Relaxed structures from a DFT study of Sn on Ga's site at the threading edge (a-type) dislocation in GaN (P63mc)

They can include metastable forms and reference structures, such as a clean host or a free molecule. Learned potentials proposed many of the starting structures, and made any amorphous part.

The defect in the dipole's cell (Ga339N340Sn, charge +1), relaxed in r2SCAN:
680
Lattice="27.1054 0 -0.0001 1.511 27.6512 -0.0001 0 0 10.3674" pbc="T T T"
Ga 22.857 1.606 -0.001
Ga 26.242 1.758 -0.001
Ga 4.12 4.735 0
Ga 7.868 4.753 0
Ga 17.975 9.808 0.001
Ga 21.074 9.774 0.001
Ga 14.912 9.944 0.001
Ga 24.164 9.851 0.002
Ga 27.193 10.044 0.001
Ga 11.897 10.128 0.001
Ga 19.52 12.544 0.002
Ga 22.579 12.566 0.002
Ga 16.499 12.694 0.001
Ga 25.586 12.764 0
Ga 13.505 12.894 0.001
Ga 1.441 13.054 -0.001
Ga 10.531 13.116 0
Ga 7.514 13.276 0
Ga 21.039 15.257 -0.001
Ga 18.055 15.423 0
Ga 24.017 15.466 0
Ga 15.085 15.664 0.001
Ga 26.976 15.766 0
Ga 12.087 15.858 0.003
Ga 2.889 15.968 0.003
Ga 5.964 16.038 0.002
Ga 9.052 15.997 0.003
Ga 16.739 18.417 0.004
Ga 25.322 18.477 0.004
Ga 13.711 18.605 0.004
Ga 1.261 18.682 0.004
Ga 10.635 18.742 0.006
Ga 4.367 18.79 0.006
Ga 18.856 21.112 0.001
Ga 23.203 21.134 0
Ga 21.031 23.702 0.005
Ga 17.533 23.899 0.004
Ga 24.538 23.917 0.005
Ga 14.156 24.082 -0.001
Ga 27.936 24.106 0
Ga 7.506 24.295 0
Ga 19.348 26.496 -0.001
Ga 22.717 26.498 -0.001
Ga 15.947 26.666 0.001
Ga 26.133 26.67 0.001
Ga 2.433 26.85 -0.001
N 17.977 9.818 1.946
N 21.077 9.781 1.945
N 24.17 9.86 1.945
N 14.906 9.956 1.948
N 11.878 10.144 1.946
N 27.211 10.054 1.943
N 3.035 10.373 1.924
N 8.943 10.415 1.925
N 5.988 10.646 1.9
N 19.526 12.562 1.937
N 22.573 12.583 1.936
N 16.503 12.707 1.942
N 25.582 12.776 1.939
N 13.509 12.917 1.946
N 1.435 13.067 1.938
N 10.534 13.129 1.939
N 4.436 13.285 1.93
N 7.526 13.306 1.931
N 21.037 15.295 1.919
N 18.048 15.431 1.932
N 24.022 15.473 1.931
N 15.084 15.687 1.944
N 26.973 15.784 1.941
N 12.088 15.88 1.945
N 2.886 15.989 1.941
N 5.965 16.048 1.942
N 9.062 16.011 1.943
N 19.573 18.11 1.91
N 22.487 18.127 1.909
N 16.694 18.442 1.941
N 25.363 18.499 1.939
N 13.687 18.624 1.946
N 1.283 18.697 1.945
N 7.509 18.73 1.922
N 18.592 21.156 1.929
N 23.462 21.177 1.929
N 15.501 21.303 1.949
N 26.57 21.344 1.948
N 5.813 21.599 1.926
N 9.2 21.585 1.926
N 19.521 1.534 1.964
N 16.194 1.59 1.965
N 22.856 1.577 1.964
N 12.821 1.749 1.964
N 26.247 1.729 1.963
N 2.558 1.909 1.966
N 9.423 1.925 1.966
N 5.994 2.086 1.973
N 17.882 4.281 1.96
N 21.164 4.267 1.959
N 24.471 4.337 1.96
N 14.588 4.373 1.961
N 0.729 4.495 1.963
N 11.243 4.535 1.964
N 4.167 4.705 1.971
N 7.818 4.724 1.972
N 19.524 7.011 1.954
N 22.733 7.033 1.954
N 16.323 7.076 1.954
N 25.955 7.145 1.954
N 13.121 7.213 1.956
N 2.092 7.359 1.952
N 9.892 7.412 1.953
N 5.211 7.794 1.95
N 6.78 7.804 1.951
N 4.385 18.804 1.954
N 10.621 18.759 1.954
N 2.655 21.49 1.952
N 12.339 21.454 1.952
N 21.031 23.64 1.982
N 17.517 23.887 1.969
N 24.553 23.902 1.968
N 14.145 24.066 1.961
N 27.947 24.085 1.961
N 4.18 24.239 1.96
N 10.826 24.226 1.96
N 7.507 24.265 1.966
N 19.352 26.463 1.97
N 22.713 26.463 1.97
N 15.944 26.64 1.965
N 26.137 26.639 1.965
N 2.435 26.82 1.962
N 12.562 26.82 1.963
N 5.829 26.967 1.966
N 9.181 26.968 1.966
Ga 19.916 19.934 2.495
Ga 22.141 19.95 2.494
Ga 17.852 0.677 2.591
Ga 21.191 0.676 2.591
Ga 14.476 0.831 2.592
Ga 24.581 0.828 2.592
Ga 0.881 1.009 2.593
Ga 11.091 1.012 2.592
Ga 4.306 1.177 2.59
Ga 7.681 1.179 2.59
Ga 16.219 3.441 2.591
Ga 19.52 3.383 2.592
Ga 22.829 3.426 2.592
Ga 12.884 3.592 2.592
Ga 26.182 3.569 2.592
Ga 2.48 3.753 2.596
Ga 9.5 3.771 2.595
Ga 5.994 3.969 2.596
Ga 17.909 6.125 2.592
Ga 21.134 6.109 2.592
Ga 14.688 6.218 2.592
Ga 24.372 6.178 2.592
Ga 0.527 6.332 2.591
Ga 11.451 6.377 2.591
Ga 3.817 6.53 2.592
Ga 8.175 6.552 2.593
Ga 19.52 8.85 2.594
Ga 16.403 8.917 2.595
Ga 22.649 8.87 2.595
Ga 25.756 8.981 2.596
Ga 13.326 9.055 2.596
Ga 1.698 9.184 2.596
Ga 10.293 9.243 2.597
Ga 4.609 9.549 2.589
Ga 7.378 9.565 2.589
Ga 17.981 11.649 2.594
Ga 21.057 11.608 2.593
Ga 24.13 11.69 2.594
Ga 14.948 11.798 2.594
Ga 27.149 11.894 2.592
Ga 11.951 11.991 2.594
Ga 3.003 12.19 2.592
Ga 8.975 12.231 2.593
Ga 5.986 12.397 2.592
Ga 19.513 14.377 2.591
Ga 22.574 14.398 2.59
Ga 16.503 14.537 2.592
Ga 25.579 14.605 2.591
Ga 13.531 14.762 2.593
Ga 1.432 14.894 2.593
Ga 10.54 14.95 2.595
Ga 4.435 15.079 2.597
Ga 7.507 15.1 2.598
Ga 21.037 17.09 2.575
Ga 18.06 17.247 2.587
Ga 24.012 17.288 2.587
Ga 15.137 17.529 2.592
Ga 26.931 17.616 2.593
Ga 12.129 17.711 2.595
Ga 2.848 17.805 2.596
Ga 5.92 17.841 2.605
Ga 9.085 17.807 2.605
Ga 16.992 20.262 2.588
Ga 25.072 20.312 2.588
Ga 13.883 20.452 2.588
Ga 28.198 20.517 2.589
Ga 4.244 20.622 2.601
Ga 10.754 20.581 2.6
Sn 7.504 20.658 2.584
Ga 19.164 22.914 2.593
Ga 22.901 22.932 2.593
Ga 15.773 23.123 2.586
Ga 26.306 23.159 2.586
Ga 2.543 23.321 2.59
Ga 12.453 23.289 2.59
Ga 5.835 23.442 2.598
Ga 9.174 23.429 2.598
Ga 21.031 25.547 2.589
Ga 17.604 25.722 2.591
Ga 24.467 25.734 2.591
Ga 14.215 25.903 2.591
Ga 27.876 25.918 2.591
Ga 4.153 26.083 2.59
Ga 7.506 26.127 2.59
Ga 10.85 26.073 2.59
N 17.913 6.128 4.545
N 21.128 6.115 4.545
N 14.711 6.217 4.544
N 24.348 6.183 4.544
N 0.447 6.323 4.54
N 11.534 6.364 4.541
N 3.561 6.489 4.521
N 8.438 6.509 4.522
N 19.516 8.844 4.539
N 16.404 8.907 4.538
N 22.643 8.864 4.538
N 13.342 9.041 4.537
N 25.741 8.969 4.536
N 1.661 9.166 4.531
N 10.334 9.222 4.533
N 4.538 9.537 4.501
N 7.453 9.554 4.502
N 17.969 11.633 4.533
N 21.057 11.596 4.532
N 24.14 11.674 4.532
N 14.939 11.783 4.536
N 27.157 11.881 4.533
N 11.944 11.976 4.537
N 3.002 12.19 4.524
N 8.98 12.232 4.525
N 5.989 12.37 4.513
N 19.5 14.35 4.522
N 22.588 14.371 4.521
N 16.494 14.527 4.53
N 25.59 14.596 4.529
N 13.519 14.746 4.537
N 1.443 14.888 4.531
N 10.526 14.955 4.536
N 4.45 15.079 4.53
N 7.501 15.101 4.532
N 21.038 17.014 4.492
N 18.084 17.245 4.516
N 23.991 17.288 4.515
N 15.15 17.517 4.537
N 26.92 17.61 4.535
N 12.121 17.708 4.541
N 2.855 17.805 4.538
N 9.049 17.846 4.546
N 5.949 17.884 4.545
N 20.246 19.857 4.543
N 21.815 19.868 4.542
N 17.136 20.251 4.545
N 24.932 20.304 4.544
N 13.91 20.45 4.548
N 28.172 20.519 4.547
N 17.847 0.699 4.558
N 21.195 0.699 4.558
N 14.473 0.852 4.556
N 24.582 0.853 4.556
N 0.884 1.031 4.557
N 11.088 1.03 4.557
N 4.312 1.204 4.561
N 7.676 1.204 4.561
N 19.519 3.398 4.553
N 22.828 3.444 4.552
N 16.218 3.455 4.553
N 12.89 3.604 4.553
N 26.175 3.586 4.552
N 2.469 3.766 4.559
N 9.513 3.78 4.56
N 5.995 4.026 4.572
N 4.29 20.635 4.552
N 10.706 20.59 4.553
N 7.502 20.655 4.64
N 19.209 22.939 4.565
N 22.857 22.959 4.564
N 15.787 23.13 4.556
N 26.293 23.171 4.555
N 2.55 23.331 4.553
N 12.443 23.294 4.554
N 5.859 23.401 4.556
N 9.147 23.385 4.556
N 21.032 25.579 4.566
N 17.606 25.741 4.559
N 24.465 25.756 4.559
N 14.211 25.92 4.556
N 27.879 25.94 4.555
N 4.166 26.094 4.556
N 7.505 26.134 4.554
N 10.836 26.08 4.556
Ga 4.884 7.712 5.085
Ga 7.11 7.728 5.087
Ga 16.192 1.616 5.183
Ga 19.52 1.557 5.183
Ga 22.857 1.606 5.183
Ga 12.824 1.772 5.183
Ga 26.242 1.758 5.183
Ga 2.552 1.938 5.183
Ga 9.43 1.949 5.182
Ga 5.995 2.124 5.18
Ga 17.883 4.295 5.182
Ga 21.161 4.283 5.182
Ga 14.595 4.388 5.18
Ga 24.463 4.356 5.18
Ga 0.708 4.51 5.178
Ga 11.265 4.546 5.177
Ga 4.12 4.735 5.184
Ga 7.868 4.753 5.184
Ga 19.522 7.016 5.182
Ga 22.719 7.037 5.182
Ga 16.335 7.077 5.181
Ga 25.909 7.147 5.179
Ga 13.168 7.21 5.179
Ga 1.944 7.351 5.179
Ga 10.043 7.399 5.18
Ga 17.975 9.808 5.185
Ga 21.074 9.774 5.185
Ga 14.912 9.944 5.185
Ga 24.164 9.851 5.185
Ga 27.193 10.044 5.184
Ga 11.897 10.128 5.185
Ga 3.011 10.372 5.179
Ga 8.969 10.411 5.18
Ga 5.989 10.57 5.168
Ga 19.52 12.544 5.186
Ga 22.579 12.566 5.186
Ga 16.499 12.694 5.184
Ga 25.587 12.764 5.184
Ga 13.505 12.895 5.185
Ga 1.441 13.055 5.183
Ga 10.53 13.117 5.186
Ga 4.449 13.258 5.184
Ga 7.514 13.277 5.185
Ga 21.039 15.258 5.183
Ga 18.055 15.423 5.183
Ga 24.017 15.466 5.183
Ga 15.084 15.664 5.185
Ga 26.976 15.766 5.185
Ga 12.087 15.859 5.188
Ga 2.889 15.969 5.188
Ga 5.965 16.039 5.191
Ga 9.052 15.998 5.192
Ga 19.649 18.094 5.181
Ga 22.415 18.111 5.181
Ga 16.739 18.417 5.188
Ga 25.322 18.477 5.188
Ga 13.71 18.604 5.189
Ga 1.262 18.682 5.189
Ga 10.634 18.742 5.193
Ga 4.367 18.79 5.194
Ga 7.507 18.774 5.231
Ga 18.856 21.112 5.185
Ga 23.204 21.134 5.184
Ga 15.587 21.289 5.184
Ga 26.488 21.334 5.184
Ga 2.634 21.493 5.188
Ga 12.358 21.452 5.187
Ga 5.852 21.579 5.228
Ga 9.156 21.562 5.228
Ga 21.031 23.702 5.19
Ga 17.533 23.899 5.188
Ga 24.538 23.917 5.189
Ga 14.155 24.082 5.185
Ga 27.936 24.105 5.185
Ga 10.824 24.238 5.186
Ga 4.18 24.255 5.186
Ga 7.506 24.295 5.187
Ga 19.348 26.496 5.183
Ga 22.717 26.498 5.183
Ga 15.947 26.665 5.185
Ga 26.133 26.669 5.186
Ga 2.433 26.849 5.185
Ga 12.562 26.845 5.184
Ga 5.831 27 5.183
Ga 9.178 26.998 5.183
N 19.521 1.533 7.147
N 16.193 1.589 7.148
N 22.856 1.576 7.148
N 12.82 1.747 7.148
N 26.248 1.727 7.147
N 2.558 1.909 7.15
N 17.882 4.28 7.143
N 21.164 4.266 7.143
N 24.471 4.336 7.144
N 14.587 4.373 7.144
N 0.729 4.495 7.147
N 11.243 4.535 7.147
N 19.524 7.011 7.137
N 22.733 7.032 7.137
N 16.323 7.076 7.138
N 25.955 7.145 7.138
N 13.121 7.213 7.139
N 2.092 7.36 7.136
N 9.892 7.412 7.137
N 5.211 7.795 7.134
N 6.78 7.805 7.135
N 17.977 9.818 7.13
N 21.077 9.781 7.129
N 24.17 9.86 7.128
N 14.906 9.956 7.131
N 11.878 10.145 7.13
N 27.211 10.054 7.127
N 3.035 10.375 7.108
N 8.943 10.417 7.109
N 5.988 10.649 7.084
N 19.526 12.562 7.12
N 22.573 12.583 7.12
N 16.503 12.707 7.125
N 25.582 12.776 7.123
N 13.509 12.917 7.129
N 1.436 13.067 7.121
N 10.533 13.134 7.124
N 4.438 13.291 7.114
N 7.526 13.312 7.116
N 21.037 15.295 7.103
N 18.048 15.431 7.116
N 24.022 15.473 7.115
N 15.084 15.686 7.128
N 26.973 15.784 7.125
N 12.088 15.88 7.129
N 2.885 15.99 7.125
N 9.059 16.027 7.128
N 5.969 16.065 7.127
N 19.573 18.11 7.093
N 22.487 18.127 7.093
N 16.694 18.442 7.125
N 25.364 18.499 7.123
N 13.686 18.623 7.13
N 1.284 18.696 7.129
N 4.38 18.801 7.133
N 10.626 18.757 7.134
N 18.59 21.156 7.113
N 23.463 21.176 7.113
N 15.496 21.302 7.133
N 26.575 21.343 7.133
N 12.322 21.449 7.138
N 2.672 21.485 7.138
N 14.14 24.064 7.145
N 27.952 24.082 7.145
N 4.193 24.226 7.145
N 10.813 24.214 7.145
N 7.507 24.271 7.145
N 15.942 26.638 7.149
N 26.138 26.638 7.149
N 2.439 26.815 7.147
N 12.557 26.816 7.147
N 5.83 26.967 7.15
N 9.18 26.968 7.15
N 9.423 1.924 7.15
N 5.994 2.086 7.157
N 4.167 4.706 7.155
N 7.818 4.725 7.156
N 7.51 18.817 7.161
N 9.119 21.54 7.166
N 5.893 21.554 7.165
N 21.031 23.64 7.165
N 17.515 23.886 7.153
N 24.555 23.901 7.152
N 19.351 26.463 7.154
N 22.713 26.463 7.154
Ga 19.916 19.934 7.678
Ga 22.142 19.95 7.677
Ga 17.851 0.676 7.775
Ga 21.191 0.675 7.775
Ga 14.475 0.83 7.776
Ga 24.582 0.827 7.776
Ga 0.883 1.005 7.776
Ga 11.089 1.009 7.776
Ga 4.306 1.176 7.773
Ga 7.681 1.178 7.773
Ga 16.219 3.44 7.775
Ga 19.52 3.383 7.775
Ga 22.829 3.425 7.775
Ga 12.884 3.591 7.775
Ga 26.183 3.568 7.776
Ga 2.481 3.753 7.779
Ga 9.5 3.771 7.779
Ga 5.994 3.969 7.78
Ga 17.909 6.125 7.776
Ga 21.135 6.109 7.776
Ga 14.687 6.218 7.775
Ga 24.372 6.178 7.775
Ga 0.527 6.332 7.774
Ga 11.45 6.377 7.774
Ga 3.817 6.531 7.775
Ga 8.175 6.552 7.777
Ga 19.52 8.85 7.778
Ga 16.403 8.917 7.779
Ga 22.649 8.87 7.778
Ga 25.756 8.981 7.779
Ga 13.325 9.056 7.779
Ga 1.699 9.185 7.78
Ga 10.292 9.244 7.78
Ga 4.61 9.55 7.773
Ga 7.378 9.566 7.772
Ga 17.98 11.649 7.778
Ga 21.057 11.608 7.777
Ga 24.13 11.69 7.778
Ga 14.947 11.798 7.778
Ga 27.15 11.894 7.776
Ga 11.949 11.993 7.777
Ga 3.004 12.193 7.776
Ga 8.974 12.235 7.777
Ga 5.987 12.401 7.776
Ga 19.513 14.377 7.774
Ga 22.574 14.398 7.774
Ga 16.502 14.538 7.775
Ga 25.58 14.605 7.774
Ga 13.529 14.762 7.776
Ga 1.433 14.895 7.776
Ga 10.535 14.96 7.778
Ga 4.441 15.09 7.779
Ga 7.507 15.111 7.78
Ga 21.036 17.09 7.759
Ga 18.06 17.247 7.77
Ga 24.012 17.288 7.77
Ga 15.136 17.53 7.776
Ga 26.932 17.617 7.776
Ga 12.124 17.713 7.779
Ga 2.852 17.808 7.78
Ga 9.066 17.842 7.781
Ga 5.939 17.878 7.781
Ga 16.989 20.262 7.771
Ga 25.075 20.312 7.771
Ga 13.87 20.452 7.771
Ga 28.211 20.518 7.772
Ga 4.288 20.624 7.777
Ga 10.711 20.582 7.776
Ga 7.504 20.652 7.786
Ga 19.163 22.914 7.777
Ga 22.902 22.932 7.776
Ga 15.77 23.122 7.769
Ga 26.309 23.158 7.77
Ga 2.552 23.316 7.773
Ga 12.443 23.284 7.772
Ga 5.858 23.404 7.775
Ga 9.15 23.392 7.774
Ga 21.031 25.547 7.773
Ga 17.603 25.722 7.775
Ga 24.468 25.733 7.775
Ga 14.212 25.901 7.774
Ga 27.879 25.916 7.775
Ga 4.161 26.072 7.773
Ga 7.505 26.122 7.774
Ga 10.843 26.062 7.773
N 17.847 0.699 9.742
N 21.195 0.699 9.742
N 14.473 0.852 9.739
N 24.582 0.854 9.739
N 0.883 1.032 9.74
N 11.088 1.031 9.74
N 4.311 1.205 9.744
N 7.676 1.205 9.745
N 19.519 3.398 9.736
N 22.828 3.444 9.736
N 16.219 3.455 9.736
N 12.891 3.604 9.736
N 26.175 3.586 9.736
N 2.468 3.766 9.743
N 9.514 3.78 9.744
N 17.912 6.128 9.729
N 21.128 6.115 9.729
N 14.711 6.217 9.728
N 24.348 6.183 9.728
N 0.447 6.323 9.724
N 11.535 6.364 9.725
N 3.561 6.489 9.705
N 8.438 6.509 9.705
N 19.516 8.844 9.722
N 16.404 8.907 9.722
N 22.643 8.864 9.721
N 13.342 9.041 9.721
N 25.741 8.969 9.719
N 1.661 9.165 9.715
N 10.334 9.222 9.717
N 4.538 9.537 9.685
N 7.453 9.554 9.685
N 17.969 11.633 9.717
N 21.057 11.596 9.716
N 24.14 11.674 9.715
N 14.94 11.783 9.719
N 27.157 11.881 9.716
N 11.945 11.975 9.72
N 3.001 12.19 9.707
N 8.98 12.232 9.709
N 5.989 12.369 9.696
N 19.5 14.35 9.705
N 22.588 14.371 9.705
N 16.495 14.527 9.714
N 25.59 14.596 9.712
N 13.519 14.746 9.721
N 1.443 14.887 9.715
N 10.527 14.953 9.718
N 4.449 15.077 9.713
N 7.5 15.1 9.715
N 21.038 17.014 9.675
N 18.084 17.245 9.699
N 23.991 17.288 9.699
N 15.151 17.517 9.721
N 26.919 17.609 9.719
N 12.123 17.707 9.727
N 2.853 17.804 9.724
N 9.061 17.838 9.724
N 5.938 17.875 9.724
N 20.246 19.857 9.726
N 21.815 19.868 9.726
N 17.137 20.251 9.728
N 24.931 20.304 9.727
N 13.912 20.45 9.731
N 28.17 20.519 9.73
N 4.279 20.629 9.731
N 10.717 20.585 9.732
N 19.21 22.939 9.748
N 22.857 22.959 9.747
N 15.787 23.13 9.739
N 26.293 23.171 9.739
N 2.55 23.331 9.737
N 12.443 23.294 9.737
N 5.858 23.414 9.735
N 9.149 23.399 9.735
N 21.032 25.579 9.75
N 17.606 25.741 9.743
N 24.465 25.757 9.742
N 14.211 25.92 9.739
N 27.879 25.941 9.739
N 4.165 26.096 9.739
N 7.505 26.135 9.74
N 10.837 26.082 9.739
N 5.995 4.026 9.756
N 7.503 20.655 9.763
Ga 4.884 7.712 10.269
Ga 7.11 7.727 10.27
Ga 7.508 18.783 10.326
Ga 5.86 21.575 10.322
Ga 9.15 21.559 10.319
Ga 16.192 1.616 10.366
Ga 19.52 1.557 10.366
Ga 12.825 1.773 10.366
Ga 2.551 1.938 10.366
Ga 9.43 1.949 10.366
Ga 5.995 2.124 10.363
Ga 17.883 4.295 10.365
Ga 21.161 4.283 10.365
Ga 14.595 4.388 10.363
Ga 24.463 4.356 10.364
Ga 0.708 4.51 10.361
Ga 11.265 4.546 10.361
Ga 19.522 7.016 10.366
Ga 22.719 7.037 10.365
Ga 16.335 7.077 10.365
Ga 25.909 7.147 10.363
Ga 13.168 7.21 10.363
Ga 1.944 7.351 10.363
Ga 10.043 7.399 10.363
Ga 3.011 10.371 10.363
Ga 8.969 10.411 10.363
Ga 5.989 10.569 10.351
Ga 4.448 13.257 10.366
Ga 19.649 18.094 10.364
Ga 22.415 18.111 10.365
Ga 15.588 21.288 10.365
Ga 26.487 21.335 10.366
Ga 2.633 21.492 10.366
Ga 12.36 21.451 10.366
Ga 10.824 24.241 10.364
Ga 4.18 24.256 10.365
Ga 12.563 26.846 10.366
Ga 5.831 27 10.365
Ga 9.179 26.999 10.365
